Relaxed crystal structures

Ag2Se (P212121), relaxed in r2SCAN:
{"group": "P2_12_12_1", "cell": {"a": 4.444, "b": 7.071, "c": 7.681}, "sites": [["Ag", "4a", 0.0194, 0.231, 0.3755], ["Ag", "4a", 0.1861, 0.6183, 0.5562], ["Se", "4a", 0.1209, 0.9931, 0.6619]]}

FeTeSe (P212121), relaxed in r2SCAN:
{"group": "P2_12_12_1", "cell": {"a": 5.382, "b": 6.407, "c": 7.812}, "sites": [["Fe", "4a", 0.2584, 0.0081, 0.1257], ["Se", "4a", 0.4556, 0.3708, 0.1261], ["Te", "4a", 0.433, 0.3755, 0.6245]]}

FeAsP (P212121), relaxed in r2SCAN:
{"group": "P2_12_12_1", "cell": {"a": 5.095, "b": 5.8, "c": 5.587}, "sites": [["Fe", "4a", 0.2559, 0.007, 0.1253], ["P", "4a", 0.4355, 0.3639, 0.1246], ["As", "4a", 0.4151, 0.3679, 0.6249]]}

RuAsP (P212121), relaxed in r2SCAN:
{"group": "P2_12_12_1", "cell": {"a": 5.281, "b": 6.051, "c": 5.891}, "sites": [["Ru", "4a", 0.2561, 0.0062, 0.1253], ["P", "4a", 0.4275, 0.3668, 0.1248], ["As", "4a", 0.4068, 0.373, 0.6249]]}

RuSbAs (P212121), relaxed in r2SCAN:
{"group": "P2_12_12_1", "cell": {"a": 5.729, "b": 6.466, "c": 6.185}, "sites": [["Ru", "4a", 0.2584, 0.0066, 0.1261], ["As", "4a", 0.4406, 0.3609, 0.1239], ["Sb", "4a", 0.4127, 0.3651, 0.6259]]}

PdPtB (P212121), relaxed in r2SCAN:
{"group": "P2_12_12_1", "cell": {"a": 4.45, "b": 5.442, "c": 6.396}, "sites": [["B", "4a", 0.2758, 0.0101, 0.1238], ["Pt", "4a", 0.5068, 0.3526, 0.1206], ["Pd", "4a", 0.5017, 0.3244, 0.6296]]}

RuSbAs (P21/c), relaxed in r2SCAN:
{"group": "P2_1/c", "cell": {"a": 6.505, "b": 6.464, "c": 6.505, "beta": 123.03}, "sites": [["Ru", "4e", 0.2632, 0.0066, 0.2547], ["As", "4e", 0.3425, 0.3598, 0.1552], ["Sb", "4e", 0.165, 0.6342, 0.3318]]}
